Relaxed structures from a DFT study of interstitial O near the interface of amorphous HfO2 on amorphous InGaZn4O7

They can include metastable forms and reference structures, such as a clean host or a free molecule. Learned potentials proposed many of the starting structures, and made any amorphous part.

A periodic cell (Ga22Hf80In22O315Zn88, charge -1, net moment 1 μB), relaxed in HSE06:
527
Lattice="11 11 0 -11 11 0 0 0 26.5684" pbc="T T T"
O -6.589 8.608 0.053
O 4.396 8.629 0.144
O -0.05 7.104 0.545
O -0.032 18.094 0.527
O 2.949 17.48 0.591
O 2.945 6.505 0.661
O 6.823 8.905 0.781
In 1.45 2.506 0.855
O -4.206 8.958 0.883
O -1.245 9.485 0.883
In 1.521 13.493 0.876
O -1.259 20.456 0.871
Zn 0.142 21.795 1.044
Zn -3.658 7.09 1.095
Zn 0.214 10.765 1.096
Zn -3.608 18.033 1.074
O -4.867 5.519 1.305
Zn -8.154 8.399 1.299
O -4.84 16.527 1.319
O -9.126 9.996 1.406
Zn -5.066 12.767 1.389
O 1.31 15.473 1.422
O 1.302 4.473 1.464
Zn 2.86 8.396 1.455
In 7.998 10.443 1.531
In -2.983 10.486 1.549
O 5.211 10.938 1.534
O -5.837 10.966 1.474
Zn 5.879 12.789 1.524
O 1.912 10.009 1.634
Zn 4.38 17.051 1.897
O -0.135 1.568 2.024
Zn 4.42 6.043 1.973
O -0.094 12.573 2.036
Zn -7.671 11.068 2.146
Zn -0.831 7.883 2.192
O 7.866 12.391 2.211
Zn -0.802 18.877 2.177
Zn 5.591 9.017 2.347
Zn 3.4 11.101 2.279
O -3.152 12.402 2.269
Zn -5.439 9.186 2.463
O -8.367 12.865 2.466
O 2.68 12.921 2.519
O -5.573 14.181 2.577
O -2.108 4.08 2.734
Zn -4.058 4.431 2.664
O -6.777 7.864 2.738
O -2.094 15.086 2.684
Zn -4.078 15.344 2.696
O -2.529 18.151 2.744
Ga -1.692 2.318 2.835
O -2.574 7.195 2.78
Ga -1.677 13.33 2.768
O 4.227 7.825 2.885
O 5.506 14.123 2.883
Zn 1.497 5.178 3.206
Zn 1.412 16.199 3.163
O 7.11 9.713 3.437
O 3.483 5.427 3.612
O -3.929 9.939 3.56
O 3.41 16.507 3.564
Zn 1.02 1.838 3.73
O 0.144 6.522 3.653
Zn 0.999 12.852 3.743
In -7.236 14.209 3.719
O 0.102 17.531 3.658
In 3.665 14.338 3.834
O -0.743 9.155 3.923
O -0.719 20.173 3.922
O -6.995 10.561 3.988
In -1.946 16.647 4.133
In -1.95 5.686 4.158
O 4.051 10.811 4.181
O 1.772 3.538 4.422
Zn 8.289 8.572 4.396
Zn 5.975 10.97 4.391
Zn -5.2 11.221 4.386
O 1.603 14.61 4.377
Ga 3.68 18.177 4.43
O -0.916 1.881 4.528
Zn -2.781 8.654 4.457
O 7.288 12.407 4.51
O -1.044 12.852 4.509
O -3.922 4.879 4.639
Ga 3.626 7.047 4.634
O 2.228 8.401 4.584
O -3.912 15.848 4.615
O 2.204 19.361 4.606
Zn -0.844 10.924 4.735
Ga 0.443 7.97 4.766
Zn 10.115 10.941 4.762
Ga 0.415 18.957 4.788
Zn 6.443 14.089 4.902
O -5.977 13.072 5.043
O -9.681 11.303 5.115
O 1.287 11.308 5.113
Ga -8.233 10.049 5.185
Ga 2.783 10.066 5.219
O -5.917 7.482 5.529
Zn -4.618 14.346 5.518
O 4.643 13.898 5.58
O -2.724 7.157 5.701
O 5.08 7.409 5.696
O -2.714 18.136 5.669
O -0.889 4.956 5.842
Zn 1.109 4.686 5.905
O -0.97 15.927 5.877
Zn -4.533 6.161 5.999
Zn 1.034 15.664 5.951
Zn -1.371 3.059 6.142
O -2.088 10.394 6.119
O 8.905 10.352 6.138
Zn -1.413 14.026 6.118
Zn -4.475 17.136 6.066
O 2.437 6.108 6.245
O -4.962 10.86 6.364
O 5.979 10.878 6.434
O 2.304 17.012 6.453
O 0.114 7.936 6.568
O 0.056 18.91 6.576
Ga 1.212 1.36 6.658
Zn -5.632 8.99 6.716
Ga 1.212 12.323 6.689
Zn 4.683 12.388 6.71
Zn 5.347 8.986 6.804
Zn -6.314 12.294 6.777
O -3.212 13.401 6.76
O 0.539 3.023 6.939
O 3.295 9.456 6.919
O -7.624 9.573 6.88
Ga 7.711 11.504 6.92
O 7.926 13.394 6.869
O 0.479 13.962 6.948
O -5.606 15.522 6.905
Ga -3.296 11.49 6.957
In -1.463 6.53 7.333
In -1.536 17.545 7.335
Zn -0.803 9.553 7.376
O 2.879 12.074 7.419
O -8.13 12.151 7.431
Zn -0.783 20.561 7.402
Zn 3.739 5.311 7.506
O 5.603 16.194 7.519
Zn 1.997 7.655 7.584
Zn 3.711 16.33 7.589
O 0.098 0.336 7.703
O 0.123 11.277 7.74
Zn 1.861 18.53 7.677
O -3.334 16.506 8.026
O -2.924 5.308 8.25
O -4.659 8.281 8.281
In 6.806 14.577 8.275
O 6.353 8.322 8.375
In -4.398 14.657 8.447
Ga -8.316 10.445 8.464
Ga 2.686 10.448 8.501
O -5.729 13.014 8.51
O 5.295 13.091 8.486
Zn 0.703 3.925 8.74
O -0.091 5.691 8.742
O 7.698 11.232 8.743
Zn 0.687 14.897 8.74
O -0.279 16.593 8.747
O -1.588 8.386 8.753
O -3.302 11.199 8.759
O -1.595 19.375 8.772
O 1.409 20.119 8.785
O 2.68 4.149 8.906
O 3.519 6.894 8.858
O 1.483 9.079 8.889
O 2.636 15.141 8.966
O 3.382 17.948 8.985
Zn -7.656 13.339 9.212
Zn 3.388 13.366 9.216
Ga 0.272 0.931 9.444
In -4.35 6.313 9.395
Zn -6.359 8.336 9.414
Zn 4.647 8.353 9.504
Ga 0.278 11.927 9.468
O -6.791 10.235 9.597
O 4.226 10.255 9.611
Zn -5.233 11.505 9.6
Zn 5.77 11.555 9.559
In -4.239 17.466 9.621
O -0.228 2.613 9.817
In -3.32 9.254 9.796
In 7.715 9.347 9.806
O -8.931 11.742 9.837
O 2.075 11.778 9.844
O -0.278 13.6 9.823
O -5.614 15.901 10.055
In -0.083 8.948 10.296
O 5.317 15.994 10.343
In -0.053 19.954 10.312
Ga -0.75 5.95 10.422
O -0.861 10.895 10.413
O 10.135 10.888 10.386
Zn -2.742 12.31 10.443
Zn 8.243 12.355 10.436
O -3.62 14.097 10.417
O 7.368 14.114 10.383
In 3.337 5.512 10.462
In 3.302 16.518 10.535
Ga -0.708 16.934 10.478
O -4.909 7.928 10.75
O -2.584 6.163 10.854
O 6.096 7.999 10.876
O -2.557 17.122 10.893
O -4.102 10.958 11.098
O 6.904 10.988 11.087
O -6.927 13.088 11.058
O 4.084 13.082 11.065
O 0.527 18.143 11.091
O 0.447 7.16 11.154
Zn -5.42 14.337 11.376
Zn 5.581 14.351 11.364
O -2.083 8.891 11.494
In -7.646 10.965 11.534
In 3.356 11.003 11.54
O -2.056 19.881 11.498
Zn -2.607 4.314 11.572
Zn -2.566 15.263 11.632
O -0.591 4.577 11.68
O -0.574 15.564 11.724
Zn -0.243 2.657 11.771
Zn -0.229 13.632 11.776
O -9.395 9.811 11.939
O 3.706 6.98 12.001
O 1.618 9.847 11.96
O 2.316 4.625 12.084
O 2.28 15.61 12.142
Zn 2.042 7.984 12.156
Zn 9.426 10.637 12.238
O 3.703 17.909 12.175
Zn 2.062 18.968 12.21
Zn -1.587 10.624 12.251
O -1.919 12.607 12.302
O 9.088 12.607 12.288
Ga -5.777 7.919 12.423
Zn -8.267 13.68 12.382
Zn 2.76 13.683 12.423
Zn -2.685 7.354 12.496
Zn -2.704 18.398 12.546
Ga 5.165 7.968 12.569
O -6.277 9.683 12.567
O 4.721 9.756 12.604
Zn -4.645 10.779 12.945
Zn 6.378 10.803 12.936
O 1.019 1.845 12.97
Zn 0.506 5.509 13.038
O 1.023 12.854 12.989
Zn 0.573 16.445 13.092
O -5.859 15.015 13.177
O 5.146 14.985 13.23
O 6.532 7.039 13.424
O -4.465 7.071 13.41
O -2.818 4.126 13.525
O -7.245 11.896 13.465
O 3.726 11.959 13.476
O -2.824 15.111 13.563
Zn 3.459 5.071 13.656
Zn -9.952 10.875 13.694
Zn 1.057 10.877 13.692
Zn 3.505 16.13 13.652
O 1.402 7.142 13.78
O -4.46 12.622 13.787
O 6.551 12.619 13.796
Ga 8.267 13.3 13.839
O 1.371 18.134 13.809
Zn -4.504 5.119 13.932
O -1.441 6.673 13.872
O -0.798 9.991 13.891
Ga -2.734 13.281 13.863
O -1.47 17.679 13.9
O -0.8 20.99 13.883
Zn -4.516 16.096 13.972
Zn -0.256 8.14 14.326
O -3.852 9.622 14.316
O 7.157 9.601 14.29
Zn -0.267 19.136 14.341
O 2.95 3.171 14.391
O 2.951 14.209 14.438
O -0.08 4.283 14.624
Zn -6.924 10.242 14.626
Zn 4.076 10.28 14.615
O 4.507 8.205 14.727
Hf -6.194 13.225 14.685
Hf 4.813 13.257 14.684
O -0.079 15.28 14.655
O -6.503 8.253 14.857
O -8.836 9.74 14.912
O 2.188 9.742 14.912
Hf 1.117 2.702 14.977
Hf 1.128 13.7 14.991
O -1.703 12.547 15.192
O 9.289 12.553 15.175
Hf -1.731 5.276 15.334
O 3.088 5.757 15.45
Hf 2.573 7.723 15.418
Hf -2.26 10.342 15.383
Hf 8.73 10.351 15.368
Hf -1.731 16.271 15.351
Hf 2.567 18.728 15.448
Hf -4.505 7.872 15.518
Hf 6.499 7.856 15.521
O 3.098 16.772 15.469
O -3.745 5.914 15.588
O -10.047 11.875 15.603
O 0.965 11.868 15.609
O -3.746 16.904 15.616
O -6.227 11.703 16.041
O 4.775 11.696 16.029
O -5.909 14.771 16.043
O -2.522 8.359 16.104
O 5.092 14.77 16.079
O -2.539 19.363 16.107
O -2.818 3.786 16.23
O 0.638 7.967 16.156
O -2.817 14.779 16.245
O 0.627 18.979 16.178
O -0.761 10.016 16.64
O -3.459 11.478 16.565
O 7.536 11.477 16.559
O -0.779 21.023 16.63
O 1.822 3.318 16.802
O 1.813 14.318 16.822
Hf -9.718 10.284 16.866
Hf 1.3 10.279 16.864
O -5.597 6.572 17.033
O 5.372 6.568 17.018
O -5.092 9.109 17.046
O 5.866 9.102 17.011
Hf 3.376 4.63 17.13
O -1.188 6.037 17.121
Hf 3.381 15.624 17.13
O -1.195 17.041 17.139
O -8.129 8.775 17.23
O 2.893 8.763 17.199
Hf -2.271 13.084 17.228
Hf 8.725 13.092 17.215
Hf -4.413 4.737 17.367
Hf -4.418 15.718 17.372
Hf -0.914 8.044 17.456
Hf -0.935 19.055 17.457
Hf -5.148 11.076 17.677
Hf 5.843 11.07 17.666
O -0.754 3.524 18.049
O -9.079 11.703 18.081
O 1.935 11.698 18.083
O -0.756 14.515 18.057
Hf -6.519 7.942 18.177
Hf 4.466 7.928 18.185
O -0.868 1.051 18.304
O 2.969 6.221 18.324
O -0.858 12.043 18.308
O -3.761 13.863 18.337
O 7.241 13.866 18.329
O 2.98 17.222 18.326
Hf 0.896 2.309 18.512
Hf 0.904 13.302 18.512
O -6.124 15.256 18.501
O 4.888 15.279 18.516
O 0.323 9.391 18.648
O 0.284 20.409 18.653
O -3.313 5.829 18.757
O -3.333 16.814 18.753
O -2.25 8.662 18.922
O -2.277 19.665 18.916
O -6.279 9.887 18.969
O 4.728 9.878 18.971
O -3.511 11.283 19.026
O 7.482 11.278 19.02
O 2.314 3.794 19.209
Hf -1.442 5.101 19.187
O -5.915 12.486 19.223
O 5.089 12.484 19.213
O 2.323 14.791 19.211
Hf -1.457 16.09 19.185
O 0.296 6.849 19.338
O 0.318 17.869 19.349
Hf -1.643 10.603 19.569
Hf 9.352 10.604 19.561
O -5.374 7.423 19.827
O 5.617 7.409 19.832
Hf 1.846 5.675 20.08
Hf -6.824 14.219 20.089
Hf 4.187 14.223 20.081
Hf 1.855 16.677 20.07
Hf -3.34 7.659 20.275
Hf 7.646 7.657 20.272
Hf -3.801 12.976 20.323
Hf 7.202 12.977 20.31
O -2.349 3.622 20.367
Hf 1.066 8.769 20.37
O -2.353 14.623 20.382
Hf 1.053 19.753 20.36
O 0.623 1.991 20.519
O 0.629 12.989 20.52
O 2.749 7.568 20.62
O -8.613 10.292 20.569
O 2.395 10.31 20.577
Hf -6.654 10.961 20.562
Hf 4.354 10.965 20.56
O 2.746 18.559 20.636
O -0.054 4.667 20.728
O -0.06 15.663 20.717
O 8.973 12.108 20.848
O -2.013 6.39 20.938
O -2.02 12.113 20.854
O -2.008 17.395 20.907
O -0.126 10.336 21.052
O -5.111 14.412 21.102
O 5.889 14.394 21.118
O -0.135 21.326 21.054
O 3.567 4.995 21.182
O -7.683 12.653 21.183
O 3.332 12.663 21.181
O 3.562 15.973 21.195
O -2.651 9.506 21.289
O 8.335 9.496 21.287
O -4.849 11.508 21.432
O 6.157 11.506 21.438
Hf -1 2.723 21.568
Hf -0.986 13.723 21.564
Hf -6.307 7.369 21.661
Hf 4.677 7.372 21.668
Hf -9.433 11.695 21.833
Hf 1.588 11.72 21.847
O -6.277 9.427 21.883
O 4.721 9.428 21.883
O 6.708 7.942 22.141
O -4.282 7.959 22.141
O -0.043 7.986 22.065
O -0.056 18.978 22.062
O 1.404 5.947 22.316
O 1.394 16.925 22.303
Hf -0.779 16.876 22.438
Hf -0.764 5.879 22.455
O -5.255 5.871 22.642
O 5.694 5.871 22.672
Hf -4.389 10.014 22.69
Hf 6.618 9.997 22.677
O -3.17 13.514 22.662
O 7.859 13.535 22.664
Hf -1.114 9.858 22.842
Hf -1.118 20.849 22.847
O -0.161 1.158 22.939
O 1.766 3.288 23.001
O -9.385 9.723 23.012
O 1.635 9.732 23.003
O -0.155 12.137 22.956
O 1.693 14.222 22.955
Hf -4.461 15.064 22.957
Hf 6.528 15.051 22.972
Hf 2.985 4.711 23.145
Hf 2.922 15.639 23.121
O -0.687 3.935 23.185
O -0.728 14.936 23.185
O 3.563 18.296 23.344
O -2.723 5.461 23.445
O 3.549 7.279 23.363
O -2.752 16.49 23.384
Hf 1.532 18.704 23.445
Hf 1.526 7.719 23.464
O 8.276 10.877 23.538
O -2.717 10.872 23.558
O -6.373 14.478 23.631
O 4.602 14.479 23.657
O -2.159 8.255 23.784
O -8.662 11.994 23.781
O 2.398 11.996 23.786
O -2.193 19.276 23.796
Hf -3.876 7.064 24.082
Hf -3.902 18.06 24.095
O -5.269 11.587 24.229
O 5.718 11.632 24.271
Hf 0.553 2.471 24.483
O -0.032 6.718 24.479
O -4.919 8.882 24.471
O 6.038 8.891 24.467
Hf 0.514 13.457 24.509
O -0.045 17.714 24.453
Hf -3.256 12.5 24.633
Hf 7.764 12.49 24.639
O -0.207 9.651 24.728
O -0.23 20.654 24.733
Hf -6.953 12.883 24.845
O 2.458 16.668 24.817
Zn -1.863 4.124 24.873
O 2.476 5.677 24.878
Hf 4.066 12.885 24.9
Zn -1.88 15.149 24.882
Hf -9.17 10.429 25.005
Hf 1.848 10.443 24.982
O 7.15 14.54 24.962
O -3.817 14.585 24.953
O -1.459 2.111 25.091
O -1.47 13.089 25.101
O -5.391 6.108 25.245
O 5.59 6.136 25.274
O 2.155 8.431 25.28
O 2.135 19.399 25.267
Hf -7.084 7.149 25.416
Hf 3.9 7.178 25.48
O 2.401 2.887 25.618
Hf -1.143 8.088 25.641
O 2.375 13.912 25.599
Hf -1.15 19.074 25.633
O -0.007 4.104 25.731
O -7.333 11.014 25.724
O -0.041 15.113 25.705
O 3.662 11.026 25.778
O -2.802 6.981 25.905
O -2.773 17.907 25.875
O 0.799 0.883 26.033
Hf -5.43 10.184 26.023
Hf 5.574 10.185 26.035
O 0.828 11.866 26.061
Zn 5.889 15.384 26.23
O 7.312 11.347 26.285
O -3.706 11.378 26.301
Zn -5.103 15.396 26.252
Hf 1.095 5.633 26.401
O -5.876 13.59 26.352
Hf 1.09 16.624 26.357
O 5.063 13.614 26.485
